Relaxed crystal structures

Ba4(CN2)N2 (Pnma), relaxed in r2SCAN:
{"group": "Pnma", "cell": {"a": 13.131, "b": 3.999, "c": 15.083}, "sites": [["Ba", "4c", 0.0672, 0.25, 0.197], ["Ba", "4c", 0.1901, 0.25, 0.7568], ["Ba", "4c", 0.3631, 0.25, 0.4679], ["Ba", "4c", 0.4017, 0.25, 0.9187], ["C", "4c", 0.3424, 0.25, 0.1069], ["N", "4c", 0.0408, 0.25, 0.8661], ["N", "4c", 0.2042, 0.25, 0.3497], ["N", "4c", 0.2517, 0.25, 0.0857], ["N", "4c", 0.4333, 0.25, 0.1282]]}
